Relaxed structures: amorphous SiO2/HfO2 with an oxide layer of 50% B and 50% Ho

Each slab has the added oxide between SiO2 below and HfO2 above. Learned potentials melted, quenched and relaxed it. DFT then relaxed only its middle, for up to 12 steps.

A slab (B4Hf24Ho4O108Si24), relaxed in r2SCAN:
164
Lattice="10.5 0 0 0 10.5 0 0 0 29" pbc="T T F"
O 2.17 0.05 5.303
O 4.675 0.869 5.328
O 9.89 1.242 5.262
O 7.197 1.579 5.505
O 4.207 8.718 5.664
O 5.341 3.475 5.783
Si 3.661 10.243 5.933
Si 0.76 0.581 5.955
Si 5.706 1.906 6.048
O 4.379 6.017 6.042
O 2.787 3.875 6.144
Si 8.631 1.666 6.255
Si 4.265 4.461 6.497
Si 4.683 7.5 6.655
O 0.191 9.733 6.662
O 8.65 3.185 6.844
O 0.354 4.46 6.813
O 1.183 1.843 6.881
O 6.298 7.531 6.916
Si 1.56 3.396 7.092
O 8.454 5.859 7.219
Si 9.352 4.511 7.448
O 8.646 0.603 7.498
O 3.704 10.429 7.558
O 5.608 1.663 7.665
Si 7.62 7.162 7.803
O 8.622 8.437 7.8
Si 9.533 9.768 7.805
O 3.813 7.754 8.011
O 4.452 4.374 8.121
Si 4.726 0.668 8.588
O 2.054 3.38 8.637
O 9.582 4.357 9.044
Si 3.237 4.352 9.217
O 6.976 6.784 9.249
O 2.522 5.794 9.251
O 5.726 10.032 9.252
Si 3.151 7.28 9.383
O 10.007 10.047 9.378
O 3.843 1.185 9.847
O 2.013 8.268 9.851
O 8.981 2.046 10.364
O 4.422 7.178 10.369
Si 9.852 5.115 10.475
O 9.849 6.718 10.474
Si 6.003 6.94 10.548
Si 9.271 0.479 10.595
O 4.029 4.03 10.588
Si 6.325 9.814 10.758
O 7.827 10.327 10.781
O 6.499 3.064 10.914
Ho 0.372 8.475 11.017
O 0.703 4.574 11.222
Si 8.068 2.99 11.335
O 6.472 8.296 11.289
Si 3.872 0.696 11.401
O 8.656 4.472 11.387
O 6.078 5.601 11.432
Si 5.395 4.141 11.467
O 5.363 0.163 11.746
O 10.196 0.113 11.843
O 2.829 9.972 11.794
O 3.409 1.885 12.331
O 8.112 2.212 12.815
Si 0.906 4.333 12.823
O 5.025 3.761 13.005
O 2.496 4.218 13.095
O 1.141 8.641 13.264
Si 2.373 9.78 13.335
O 0.128 3.07 13.39
Si 3.589 3.096 13.395
O 0.554 5.742 13.606
O 7.604 4.218 13.915
O 1.614 0.554 13.972
Ho 10.008 1.165 13.977
B 7.832 2.903 14.002
B 0.146 8.597 14.314
O 9.572 9.374 14.36
O 3.565 9.696 14.417
O 7.447 6.386 14.834
O 2.809 6.837 14.774
O 3.463 2.496 14.873
B 7.184 5.087 14.915
Si 1.325 6.292 14.927
O 7.942 2.147 15.144
O 0.341 7.657 15.312
O 6.165 9.161 15.645
Hf 2.725 0.842 15.701
Ho 8.072 8.102 15.864
O 5.269 0.929 15.982
O 6.504 4.492 15.97
Ho 3.946 8.057 16.018
O 0.749 1.401 16.098
O 1.205 5.314 16.187
B 5.555 10.142 16.345
O 2.208 9.463 16.611
Hf 6.558 2.369 16.716
O 9.188 9.438 17.311
O 4.85 9.72 17.481
O 4.613 6.569 17.574
O 7.306 6.968 17.618
O 5.067 3.426 17.685
Hf 0.628 8.75 17.693
O 9.933 6.943 17.766
Hf 0.743 1.85 17.98
O 2.668 2.051 17.997
O 7.626 3.453 17.961
O 10.388 3.663 17.974
Hf 6.232 5.281 17.954
Hf 0.838 5.486 18.109
O 7.138 0.791 18.165
O 1.958 7.343 18.424
O 0.56 10.493 18.653
O 2.494 4.849 19.081
Hf 8.91 10.333 19.13
Hf 3.841 3.243 19.198
Hf 5.683 10.187 19.24
Hf 3.654 6.75 19.32
Hf 8.51 7.14 19.28
Hf 8.883 3.725 19.392
O 7.378 9.003 19.516
O 9.658 1.772 19.634
O 7.542 5.342 19.558
O 4.904 1.55 19.814
O 4.912 5.1 19.751
O 10.08 5.337 19.832
O 4.68 8.499 19.823
O 9.97 8.591 19.778
O 8.791 3.379 21.449
O 8.782 10.39 21.448
O 3.54 3.386 21.453
O 3.533 6.895 21.457
O 8.785 6.889 21.45
O 3.531 10.393 21.454
O 0.819 3.387 21.642
O 6.068 3.388 21.641
O 0.811 6.889 21.649
O 0.809 10.39 21.648
O 6.059 10.388 21.65
O 6.06 6.89 21.651
Hf 4.947 1.639 21.937
Hf 10.197 1.639 21.934
Hf 4.951 5.137 21.938
Hf 10.202 5.135 21.933
Hf 4.944 8.641 21.942
Hf 10.196 8.64 21.934
Hf 2.284 3.387 23.036
Hf 7.536 3.384 23.033
Hf 2.282 6.889 23.039
Hf 7.535 6.887 23.035
Hf 2.28 10.39 23.038
Hf 7.532 10.388 23.035
O 3.575 1.64 23.411
O 8.825 1.634 23.407
O 3.579 5.138 23.407
O 8.83 5.134 23.401
O 3.574 8.645 23.415
O 8.826 8.639 23.405
O 1.133 1.643 23.463
O 6.385 1.641 23.462
O 1.139 5.137 23.462
O 6.391 5.135 23.462
O 1.133 8.64 23.462
O 6.386 8.638 23.465

A slab (B4Hf24Ho4O108Si24), relaxed in r2SCAN:
164
Lattice="10.5 0 0 0 10.5 0 0 0 29" pbc="T T F"
O 2.688 8.373 5.277
O 5.634 8.903 5.316
O 8.114 7.74 5.374
O 8.917 5.226 5.609
O 0.233 7.231 5.598
O 9.83 2.774 5.821
O 2.514 5.866 5.946
O 7.098 3.295 6.025
Si 9.237 6.753 6.036
Si 4.132 8.754 5.978
O 1.936 1.716 6.097
Si 1.753 7.309 6.124
Si 7.04 8.724 6.12
O 4.581 2.198 6.286
Si 8.638 3.799 6.322
O 4.945 4.82 6.267
O 7.721 10.191 6.34
Si 0.407 1.832 6.648
O 3.812 10.216 6.586
O 10.269 0.332 6.693
Si 5.612 3.394 6.69
Si 3.354 1.25 6.798
Si 3.883 5.871 6.841
O 4.424 7.41 6.866
Si 8.854 0.055 7.452
O 6.888 8.104 7.642
O 9.16 6.843 7.659
O 1.863 7.658 7.743
O 8.757 3.938 7.949
O 0.353 2.418 8.186
O 8.46 1.379 8.302
O 5.71 3.415 8.294
O 3.043 1.366 8.366
O 3.432 5.638 8.396
Si 8.254 7.881 8.514
O 9.001 9.326 8.496
Si 9.342 2.672 8.78
Si 2.546 6.866 9.021
O 5.697 5.543 9.732
Si 5.447 3.921 9.797
Si 3.215 1.837 9.935
O 7.929 7.173 9.891
O 4.007 3.248 10.037
O 9.231 3.036 10.311
O 2.176 7.207 10.466
Si 6.64 6.515 10.635
O 1.848 2.254 10.729
O 3.903 0.622 10.763
O 6.372 3.418 11.011
O 2.108 4.889 11.076
O 5.775 7.782 11.111
Si 1.805 3.494 11.808
B 2.261 6.162 11.759
Si 9.282 2.81 11.896
O 7.214 5.691 11.878
O 9.154 1.222 12.16
Si 4.422 0.533 12.33
O 3.571 6.436 12.287
O 9.951 9.202 12.295
O 0.216 3.391 12.394
Si 6.758 4.209 12.413
O 5.66 9.991 12.405
O 1.211 6.407 12.646
Si 5.998 8.446 12.57
O 8.182 3.515 12.806
O 4.854 1.928 12.871
Si 9.883 0.151 13.074
O 7.53 8.201 13.058
O 2.53 3.316 13.228
O 3.22 10.41 13.296
B 3.85 7.073 13.447
Si 9.024 8.511 13.48
O 0.749 0.862 13.587
O 5.762 4.344 13.619
O 5.048 7.741 13.666
Si 2.094 0.285 14.384
O 9.088 9.954 14.364
O 2.999 7.171 14.512
O 9.776 7.517 14.476
Ho 0.856 3.112 14.639
Hf 1.085 6.418 14.596
Ho 4.567 2.945 14.652
O 9.929 4.891 14.731
B 8.755 5.095 15.183
O 1.637 9.463 15.166
O 2.416 1.552 15.372
O 5.968 1.576 15.523
O 1.921 4.787 15.499
O 9.008 1.851 15.682
O 7.644 5.309 15.696
Ho 3.367 8.522 16.333
Ho 10.249 8.884 16.33
B 10.03 1.714 16.498
O 1.166 7.139 16.544
O 0.348 2.818 16.883
O 0.085 0.528 17.003
Hf 7.069 1.772 17.017
O 5.271 9.391 17.146
O 5.791 3.627 17.201
O 3.622 6.645 17.34
O 8.78 7.398 17.33
O 3.033 3.371 17.507
Hf 2.164 5.316 17.51
O 2.904 10.363 17.538
O 8.124 10.359 17.497
O 8.335 3.416 17.62
O 6.196 6.85 17.626
Hf 1.985 1.587 17.753
Hf 7.091 5.062 17.804
Hf 7.043 8.639 17.927
O 0.257 8.833 18.527
O 5.676 1.463 18.578
O 0.427 5.235 18.578
Hf 4.592 3.309 18.899
Hf 4.44 10.236 18.936
Hf 9.627 0.043 19.02
Hf 9.761 3.407 18.988
Hf 9.853 7.058 18.966
Hf 4.662 6.879 19.081
O 0.528 1.706 19.197
O 5.729 5.011 19.32
O 3.258 1.63 19.429
O 3.178 5.177 19.393
O 8.497 5.273 19.392
O 3.311 8.522 19.433
O 8.503 1.704 19.475
O 5.836 8.685 19.491
O 8.464 8.678 19.524
O 4.377 3.413 21.099
O 9.628 3.405 21.101
O 4.383 6.905 21.099
O 9.632 6.908 21.098
O 4.382 10.403 21.102
O 9.631 10.405 21.101
O 1.852 3.406 21.296
O 7.102 3.406 21.295
O 1.858 6.908 21.291
O 7.107 6.908 21.298
O 1.855 10.407 21.296
O 7.105 10.405 21.293
Hf 2.968 1.657 21.585
Hf 8.219 1.657 21.585
Hf 2.971 5.157 21.583
Hf 8.219 5.157 21.584
Hf 2.974 8.658 21.585
Hf 8.224 8.657 21.586
Hf 0.382 3.405 22.685
Hf 5.631 3.407 22.682
Hf 0.389 6.906 22.68
Hf 5.636 6.906 22.685
Hf 0.386 10.404 22.684
Hf 5.639 10.405 22.683
O 1.532 1.655 23.112
O 4.342 1.662 23.054
O 6.782 1.655 23.108
O 9.591 1.657 23.058
O 1.532 5.157 23.106
O 4.339 5.16 23.059
O 6.781 5.155 23.109
O 9.592 5.159 23.055
O 1.539 8.655 23.108
O 4.347 8.656 23.059
O 6.788 8.658 23.11
O 9.598 8.658 23.058

A slab (B4Hf24Ho4O108Si24), relaxed in r2SCAN:
164
Lattice="10.5 0 0 0 10.5 0 0 0 29" pbc="T T F"
O 8.064 9.692 5.222
O 6.904 7.275 5.463
O 8.141 2.042 5.663
O 1.685 6.778 5.733
O 9.667 7.594 5.738
O 1.143 9.414 5.727
O 4.306 6.373 5.86
Si 8.178 8.204 5.927
O 1.596 1.596 6.041
O 2.412 4.269 6.101
Si 8.206 0.493 6.217
Si 0.683 7.931 6.261
O 10.346 3.455 6.416
Si 2.838 5.842 6.387
Si 5.647 7.048 6.516
Si 0.858 0.258 6.609
O 9.749 0.4 6.731
Si 1.409 3.101 6.674
Si 8.802 3.103 6.74
O 8.108 4.556 6.915
O 5.395 8.51 7.245
O 6.993 0.261 7.312
O 7.948 8.412 7.548
O 6.148 6.028 7.664
O 0.767 7.976 7.891
O 2.857 6.079 7.981
Si 6.639 9.309 7.98
O 8.52 2.298 8.136
O 1.36 10.481 8.132
Si 7.375 5.182 8.232
O 1.627 2.932 8.261
Si 0.899 9.18 8.982
O 8.214 6.211 9.125
O 6.852 3.969 9.166
Si 7.658 2.612 9.527
Si 2.893 5.762 9.613
O 6.525 9.324 9.582
O 9.986 9.533 9.611
Si 2.214 2.902 9.722
O 3.174 4.188 9.839
O 6.716 1.352 9.87
O 2.015 8.868 10.095
O 3.092 1.681 10.305
O 1.481 5.995 10.449
O 3.983 6.52 10.543
O 0.845 2.882 10.606
Si 8.406 6.367 10.711
Si 6.906 10.455 10.675
O 8.325 2.916 10.986
O 9.583 5.313 10.977
Si 9.567 9.274 11.144
O 8.91 7.82 11.178
O 8.395 10.363 11.348
O 7.078 6.078 11.548
Si 0.481 5.66 11.658
Si 2.002 9.144 11.699
Si 3.254 1.419 11.908
O 5.931 10.338 11.935
O 0.418 9.415 12.055
O 2.955 10.362 12.134
Si 0.734 2.736 12.206
Si 3.958 6.849 12.157
O 2.751 7.92 12.403
O 4.657 1.969 12.455
Si 8.419 2.675 12.583
O 5.416 7.364 12.626
O 9.914 1.989 12.736
O 0.732 4.312 12.665
B 6.672 6.753 12.717
O 2.091 2.14 12.788
O 0.215 6.637 12.887
Si 5.787 0.976 13.096
O 7.194 1.814 13.199
O 3.509 5.716 13.248
O 8.478 3.952 13.617
O 7.419 6.793 13.828
Hf 10.085 5.328 14.344
O 5.29 0.383 14.446
Hf 3.22 6.237 15.146
O 1.198 5.839 15.412
O 2.562 8.479 15.473
O 10.097 3.722 15.62
O 6.352 4.957 15.62
O 4.91 7.261 15.597
Hf 7.964 3.566 15.681
O 8.733 5.749 15.748
B 1.355 8.843 15.653
O 7.033 8.997 15.82
O 0.187 9.266 15.753
Hf 7.069 7.023 15.902
Ho 4.84 9.488 15.92
O 3.996 4.62 16.036
B 5.29 4.203 16.059
O 8.562 1.7 16.298
O 5.8 2.967 16.51
Ho 8.741 9.896 16.846
O 4.085 0.456 17.357
Hf 10.109 2.51 17.407
Ho 10.353 5.768 17.38
O 8.759 7.684 17.364
O 8.499 3.962 17.638
O 1.282 7.262 17.812
O 0.229 0.653 17.918
O 1.011 3.868 18.039
O 6.385 7.029 17.96
O 6.828 0.052 18.13
Hf 5.437 1.81 18.164
O 3.781 2.593 18.962
O 3.807 8.465 19.139
O 3.689 5.722 19.212
Hf 8.184 7.501 19.236
B 6.2 10.06 19.239
Ho 3.035 0.266 19.329
O 9.135 9.369 19.287
O 9.338 2.262 19.43
O 9.214 5.837 19.355
Hf 2.364 3.872 19.523
Hf 5.155 6.975 19.475
Hf 2.106 7.398 19.487
O 6.597 2.73 19.649
Hf 8.114 3.981 19.634
O 5.15 0.302 19.663
Hf 10.175 0.423 19.792
O 6.533 8.888 19.956
O 1.437 1.97 20.118
O 6.746 5.753 20.145
O 1.326 9.353 20.065
O 1.378 5.612 20.172
O 2.795 0.412 21.739
O 8.044 0.418 21.747
O 2.795 3.919 21.74
O 8.051 3.916 21.748
O 2.799 7.415 21.74
O 8.05 7.409 21.745
O 0.265 0.415 21.932
O 5.519 0.418 21.942
O 0.271 3.919 21.944
O 5.52 3.915 21.933
O 0.272 7.419 21.937
O 5.523 7.415 21.942
Hf 1.381 2.165 22.22
Hf 6.635 2.167 22.231
Hf 1.386 5.669 22.225
Hf 6.637 5.664 22.228
Hf 1.385 9.169 22.222
Hf 6.633 9.166 22.228
Hf 4.044 0.415 23.327
Hf 9.299 0.414 23.329
Hf 4.047 3.915 23.324
Hf 9.299 3.916 23.335
Hf 4.047 7.414 23.328
Hf 9.3 7.415 23.33
O 2.748 2.165 23.693
O 8.001 2.169 23.707
O 10.443 2.161 23.748
O 2.749 5.67 23.703
O 5.192 5.661 23.747
O 8.002 5.665 23.706
O 2.752 9.167 23.697
O 8.004 9.165 23.698
O 10.446 9.168 23.75
O 5.189 2.17 23.752
O 10.445 5.67 23.753
O 5.193 9.165 23.753

A slab (B4Hf24Ho4O108Si24), relaxed in r2SCAN:
164
Lattice="10.5 0 0 0 10.5 0 0 0 29" pbc="T T F"
O 3.106 8.949 5.189
O 0.48 10.253 5.218
O 5.95 8.423 5.34
O 4.925 0.256 5.67
O 8.492 9.428 5.777
O 8.967 1.576 5.918
Si 4.584 9.181 5.867
Si 1.683 9.349 5.912
O 7.892 6.78 6.015
Si 9.61 0.079 6.096
Si 7.364 8.308 6.184
O 0.907 7.991 6.305
O 6.48 2.259 6.433
O 8.209 4.13 6.608
O 10.202 5.732 6.728
Si 8.014 2.541 6.84
Si 5.309 1.259 6.873
Si 8.597 5.654 6.959
O 3.987 2.076 7.242
O 2.145 10.183 7.224
Si 0.682 6.831 7.384
O 4.511 8.769 7.461
O 10.131 0.107 7.654
O 2.105 6.207 7.755
O 7.072 8.589 7.767
O 5.833 0.377 8.136
Si 1.116 0.447 8.217
O 1.533 2.036 8.202
O 8.243 2.182 8.412
Si 3.064 2.583 8.44
Si 5.747 9.278 8.406
O 3.358 4.165 8.508
O 8.265 6.064 8.509
O 0.012 7.313 8.788
Si 2.675 5.5 9.075
O 6.119 3.59 9.196
O 2.469 8.115 9.577
O 0.911 10.043 9.575
O 3.659 1.794 9.727
Si 7.369 2.743 9.695
Ho 6.569 5.586 9.71
O 4.095 6.267 9.66
Si 0.867 8.413 9.803
O 5.283 8.656 9.828
Si 3.92 7.811 10.2
O 1.687 5.176 10.281
O 8.169 3.965 10.559
O 7.094 1.606 10.825
Si 3.161 1.664 11.239
O 1.927 2.691 11.347
O 0.528 8.143 11.364
O 2.799 0.095 11.479
Si 1.49 4.224 11.597
O 6.245 6.091 11.769
O 3.792 8.062 11.79
O 10.442 4.166 11.878
Si 8.877 4.01 12.044
O 4.264 2.009 12.338
Si 7.558 1.36 12.38
O 7.801 8.017 12.428
O 8.143 10.357 12.375
Si 3.296 9.443 12.482
O 8.572 2.581 12.739
O 2.299 4.845 12.831
O 8.452 5.332 12.859
Si 7.325 6.509 12.862
Si 0.739 8.147 12.989
B 7.815 9.223 13.1
O 4.571 10.004 13.342
O 2.066 9.038 13.431
O 6.405 1.432 13.52
O 0.942 6.652 13.533
Si 4.824 1.19 13.628
O 10.028 8.856 13.739
B 1.807 5.639 13.855
O 7.431 9.328 14.421
O 6.947 6.694 14.465
O 4.004 1.453 14.936
O 4.192 6.485 15.042
Ho 5.234 8.276 15.026
O 2.152 5.335 15.124
O 9.216 0.993 15.379
B 3.539 5.37 15.45
Hf 9.356 9.521 15.45
Si 7.511 6.664 16.038
Ho 2.471 0.569 16.122
O 0.68 2.198 16.081
O 4.055 4.323 16.14
B 9.887 1.741 16.262
O 0.736 9.537 16.253
O 7.901 5.21 16.441
O 8.676 7.826 16.39
O 3.939 9.302 16.356
O 6.353 7.547 16.863
O 9.378 2.104 17.512
O 2.667 2.143 17.722
O 5.835 2.177 17.805
Hf 0.826 3.336 17.853
Hf 4.276 3.526 17.942
Ho 7.666 3.602 17.91
O 9.239 10.04 17.866
O 5.841 4.8 18.098
O 9.778 4.578 18.183
O 2.357 4.652 18.177
Hf 0.674 8.994 18.231
O 2.419 10.224 18.184
Hf 7.712 8.705 18.306
Hf 4.046 8.918 18.321
O 5.976 9.805 18.258
O 2.174 7.683 18.503
O 9.857 7.646 18.811
O 4.454 7.241 19.333
Hf 9.35 0.908 19.506
Hf 5.95 1 19.485
O 0.674 2.149 19.478
O 7.513 7.189 19.504
Hf 2.533 1.122 19.638
O 7.725 2.027 19.629
Hf 5.939 5.942 19.649
Hf 9.396 5.914 19.609
Hf 2.57 6.02 19.589
O 4.232 2.152 19.776
O 7.714 4.741 20.036
O 7.823 9.991 20.032
O 0.588 10.082 19.992
O 4.128 10.108 20.037
O 4.167 4.8 20.083
O 0.752 5.253 20.17
O 2.448 0.767 21.713
O 5.949 0.767 21.716
O 9.449 0.768 21.716
O 2.45 6.019 21.722
O 5.949 6.015 21.719
O 9.453 6.019 21.719
O 2.453 3.491 21.911
O 5.951 3.488 21.913
O 9.452 3.491 21.916
O 2.452 8.74 21.914
O 5.952 8.738 21.911
O 9.451 8.74 21.913
Hf 0.702 4.606 22.204
Hf 4.202 4.605 22.201
Hf 7.702 4.603 22.201
Hf 0.701 9.854 22.197
Hf 4.203 9.852 22.196
Hf 7.703 9.854 22.199
Hf 2.452 2.016 23.299
Hf 5.951 2.016 23.302
Hf 9.451 2.016 23.302
Hf 2.45 7.269 23.306
Hf 5.951 7.267 23.303
Hf 9.451 7.268 23.303
O 0.701 0.721 23.669
O 4.201 0.721 23.667
O 7.702 0.72 23.673
O 0.704 3.162 23.726
O 4.201 3.162 23.727
O 7.7 3.162 23.728
O 0.7 5.973 23.677
O 4.203 5.971 23.675
O 7.702 5.971 23.672
O 0.701 8.415 23.726
O 4.202 8.413 23.727
O 7.7 8.413 23.727

A slab (B4Hf24Ho4O108Si24), relaxed in r2SCAN:
164
Lattice="10.5 0 0 0 10.5 0 0 0 29" pbc="T T F"
O 5.563 3.87 5.337
O 8.309 4.967 5.351
O 2.836 3.386 5.571
O 0.028 6.51 5.61
O 0.514 9.245 5.726
O 0.252 3.848 5.834
O 1.137 1.319 6.029
Si 7.028 4.199 6.038
Si 9.777 5.136 6.073
O 6.629 0.207 6.231
O 9.182 0.542 6.25
O 7.637 2.713 6.247
Si 4.324 3.213 6.213
O 4.456 1.588 6.341
Si 1.472 2.885 6.307
Si 0.607 7.782 6.44
O 4.326 9.26 6.39
Si 0.201 0.11 6.561
Si 7.81 1.194 6.747
Si 5.103 0.162 6.783
O 2.194 7.564 6.759
O 6.644 5.121 7.334
Si 3.623 8.075 7.329
O 4.559 6.758 7.543
O 4.365 4.037 7.635
O 9.522 5.233 7.66
O 10.154 7.907 7.764
O 1.792 2.909 7.899
Si 5.218 5.362 8.102
O 0.399 10.289 8.183
O 7.838 1.337 8.348
O 5.194 0.178 8.391
O 3.38 8.829 8.755
Si 10.381 8.952 8.996
Si 9.432 5.014 9.242
O 10.327 2.051 9.35
Si 1.118 3.055 9.375
O 8.377 3.784 9.412
Si 8.703 2.189 9.464
Si 4.127 10.069 9.484
O 0.434 4.515 9.7
O 5.304 5.425 9.679
O 8.922 8.9 9.736
O 2.74 0.197 10.088
O 8.932 6.287 10.094
O 0.973 8.694 10.155
O 6.596 7.601 10.29
O 2.296 2.79 10.477
Si 8.222 7.692 10.602
Si 5.432 6.589 10.792
O 5.039 9.931 10.815
O 8.325 1.758 10.953
Si 1.735 9.823 11.047
O 3.924 7.114 11.128
O 4.537 3.6 11.749
Si 3.214 2.666 11.808
O 0.824 0.239 11.967
O 5.905 5.862 12.139
Si 5.091 0.262 12.204
O 6.25 1.339 12.224
O 8.398 7.917 12.177
O 3.68 1.163 12.322
Si 7.618 2.127 12.34
O 2.547 8.957 12.261
Si 3.089 7.408 12.504
O 7.07 3.711 12.588
Si 5.573 4.397 12.708
O 1.711 6.526 12.746
O 2.351 3.306 13.012
O 5.454 9.765 13.403
O 0.27 4.279 13.528
O 8.585 2.079 13.588
B 1.156 3.225 13.616
O 4.037 7.248 13.784
Ho 1.567 10.458 13.946
Si 0.873 5.825 13.954
O 5.027 4.569 14.233
Ho 8.254 7.798 14.232
O 0.881 2.102 14.344
Ho 8.528 4.234 14.354
O 9.934 6.421 14.382
O 7.176 6.069 14.542
O 4.921 1.664 14.93
O 1.917 5.44 15.102
O 3.345 9.801 15.083
B 10.326 1.683 15.222
Hf 5.308 6.596 15.248
O 1.415 8.545 15.293
Hf 5.337 10.307 15.315
O 10.377 0.33 15.374
B 2.763 8.602 15.481
O 7.077 3.535 15.735
O 6.419 8.247 15.757
O 9.606 2.622 15.879
O 7.208 0.121 16.011
Hf 4.99 3.325 15.985
O 3.048 3.659 16.189
B 2.242 4.748 16.264
O 3.573 7.813 16.292
Hf 7.794 1.953 16.711
O 5.229 5.481 16.969
Ho 0.214 9.413 17.279
O 1.786 5.225 17.43
O 5.758 2.103 17.457
O 5.161 9.945 17.546
O 2.078 0.054 17.561
O 8.936 0.206 17.695
Hf 7.297 9.236 17.729
O 9.01 7.968 17.756
Hf 3.348 8.951 18.072
O 1.536 7.999 18.348
O 8.06 2.637 18.515
O 6.767 7.544 18.803
O 0.42 2.444 19.026
Hf 5.354 5.987 18.995
Hf 5.221 1.018 19.064
Hf 1.986 6.187 19.087
O 3.913 7.388 19.09
Hf 1.977 1.277 19.17
O 3.68 2.231 19.158
Hf 8.676 6.489 19.212
Hf 9.319 1.367 19.298
O 0.001 5.642 19.517
O 7.045 10.379 19.486
O 3.671 5.01 19.649
O 7.231 5.156 19.57
O 0.251 10.329 19.621
O 3.659 10.222 19.657
O 1.898 1.031 21.252
O 5.403 1.028 21.251
O 8.901 1.032 21.253
O 1.907 6.281 21.265
O 5.406 6.28 21.265
O 8.908 6.285 21.272
O 1.906 9.001 21.449
O 5.404 8.999 21.45
O 1.902 3.754 21.457
O 5.405 3.753 21.454
O 8.904 3.757 21.46
O 8.905 9.004 21.458
Hf 3.654 4.869 21.746
Hf 0.156 10.119 21.734
Hf 3.655 10.117 21.732
Hf 7.154 10.117 21.736
Hf 0.155 4.872 21.753
Hf 7.154 4.872 21.751
Hf 1.901 2.279 22.84
Hf 5.402 2.279 22.839
Hf 8.901 2.279 22.841
Hf 1.908 7.535 22.847
Hf 5.405 7.533 22.848
Hf 8.907 7.536 22.854
O 0.15 0.984 23.209
O 3.653 0.986 23.203
O 7.151 0.985 23.208
O 0.163 6.238 23.229
O 3.658 6.238 23.22
O 7.155 6.238 23.226
O 0.152 3.426 23.275
O 3.652 3.427 23.269
O 7.151 3.426 23.273
O 0.159 8.682 23.268
O 3.656 8.683 23.268
O 7.154 8.681 23.269

A slab (B4Hf24Ho4O108Si24), relaxed in r2SCAN:
164
Lattice="10.5 0 0 0 10.5 0 0 0 29" pbc="T T F"
O 8.124 0.929 5.233
O 9.106 3.44 5.434
O 7.974 6.078 5.377
O 5.513 0.102 5.546
O 0.269 1.223 5.505
O 7.489 8.835 5.45
Si 9.298 1.867 5.871
Si 7.098 10.354 5.895
O 2.879 0.58 6.045
O 4.642 2.486 6.138
Si 7.268 7.373 6.131
Si 8.251 4.642 6.156
O 5.643 7.14 6.17
O 1.047 9.253 6.31
Si 1.318 0.357 6.426
Si 4.408 0.924 6.43
O 6.774 4.021 6.356
O 4.247 4.987 6.393
O 2.831 7.26 6.489
Si 5.257 3.793 6.824
Si 4.265 6.544 6.813
Si 1.547 7.996 7.216
O 7.22 0.104 7.507
O 9.171 1.807 7.492
O 9.016 5.047 7.545
O 0.276 7.023 7.499
O 8.074 7.434 7.564
O 4.71 0.629 8.02
O 1.049 0.831 7.963
Si 9.333 6.546 8.119
O 5.75 8.758 8.323
O 5.366 3.629 8.437
O 4.401 6.579 8.435
Si 10.263 1.562 8.644
O 2.059 8.61 8.624
Si 6.03 10.327 8.561
O 2.837 3.448 8.997
O 0.172 3.032 9.123
Si 5.078 7.71 9.41
O 9.503 0.561 9.681
Si 4.362 3.488 9.677
O 9.629 6.476 9.723
O 6.651 0.346 9.937
Si 1.483 3.435 9.937
Si 2.276 8.579 10.184
O 6.295 7.304 10.423
O 3.902 8.385 10.382
Si 8.171 0.281 10.615
O 4.677 2.156 10.57
O 1.161 4.86 10.601
O 4.621 4.685 10.776
Si 0.312 6.225 10.841
O 1.428 7.397 10.842
O 1.715 9.977 10.758
O 1.652 2.223 11.008
O 8.139 9.185 11.037
Si 7.112 8.078 11.623
Si 1.756 0.78 11.687
O 8.256 1.324 11.787
O 3.312 0.701 12.237
Si 4.518 1.821 12.151
O 10.179 6.196 12.313
Si 4.675 4.655 12.409
O 8.046 7.199 12.649
O 5.979 8.496 12.726
O 4.022 3.211 12.859
O 3.81 5.926 12.901
O 0.856 0.653 13.004
O 5.596 1.017 13.003
O 6.116 4.673 13.149
B 9.345 6.888 13.155
Ho 4.198 9.521 13.541
Ho 7.652 1.2 13.784
B 1.614 0.885 14.172
O 8.138 9.71 14.235
Si 3.579 6.408 14.439
O 9.619 7.224 14.411
O 2.839 7.838 14.434
Si 6.827 4.622 14.649
Hf 7.155 8.145 14.618
O 1.669 2.142 14.651
O 7.951 3.425 14.652
O 2.347 10.351 14.675
O 7.55 6.01 14.958
O 5.511 9.476 15.212
O 3.055 5.078 15.266
O 4.963 6.749 15.256
O 6.89 1.447 15.907
Hf 2.851 3.1 15.923
O 5.811 4.279 15.898
O 4.08 1.643 16.082
O 9.8 1.792 16.447
Ho 2.221 8.994 16.382
Ho 9.249 6.476 16.487
O 7.656 7.944 16.62
Hf 5.456 0.345 16.667
Hf 8.121 2.763 16.692
B 0.506 1.565 17.041
Hf 4.632 5.65 16.957
O 0.668 7.608 17.025
O 1.33 2.717 17.24
O 0.949 0.273 17.352
O 8.333 4.663 17.407
B 1.473 6.548 17.421
O 2.837 6.746 17.38
O 3.996 9.577 17.567
O 3.814 3.925 17.678
O 0.778 5.39 17.706
O 7.06 10.093 17.852
O 5.863 6.403 18.323
Hf 6.991 8.07 18.487
O 7.709 2.361 18.615
O 5.308 1.263 18.951
O 8.364 6.835 19.041
Hf 0.601 3.84 19.051
O 10.467 1.965 19.199
Hf 7.588 4.958 19.303
O 2.788 1.349 19.394
Hf 4.066 2.949 19.402
Hf 0.558 0.162 19.457
Hf 7.365 0.638 19.479
Hf 3.927 10.209 19.465
O 9.173 9.941 19.748
O 5.794 3.989 19.908
O 5.867 9.323 19.929
O 2.148 9.354 19.892
O 2.328 3.939 19.951
O 9.333 4.268 19.952
O 0.527 0.19 21.582
O 4.027 0.197 21.578
O 7.527 0.197 21.581
O 0.531 5.439 21.586
O 4.028 5.448 21.583
O 7.527 5.449 21.586
O 0.529 2.914 21.776
O 4.028 2.922 21.779
O 7.531 2.923 21.774
O 0.528 8.163 21.767
O 4.029 8.17 21.781
O 7.527 8.17 21.779
Hf 2.278 4.035 22.068
Hf 5.779 4.039 22.064
Hf 9.281 4.037 22.067
Hf 2.277 9.284 22.06
Hf 5.777 9.287 22.066
Hf 9.279 9.286 22.061
Hf 0.527 1.446 23.167
Hf 4.027 1.449 23.164
Hf 7.528 1.453 23.163
Hf 0.528 6.701 23.165
Hf 4.027 6.699 23.17
Hf 7.527 6.702 23.17
O 2.276 0.154 23.532
O 5.775 0.159 23.535
O 9.277 0.156 23.534
O 2.28 5.406 23.54
O 5.776 5.408 23.538
O 9.278 5.408 23.539
O 2.276 2.596 23.596
O 5.78 2.599 23.588
O 9.278 2.598 23.593
O 2.273 7.848 23.591
O 5.778 7.85 23.598
O 9.281 7.851 23.59
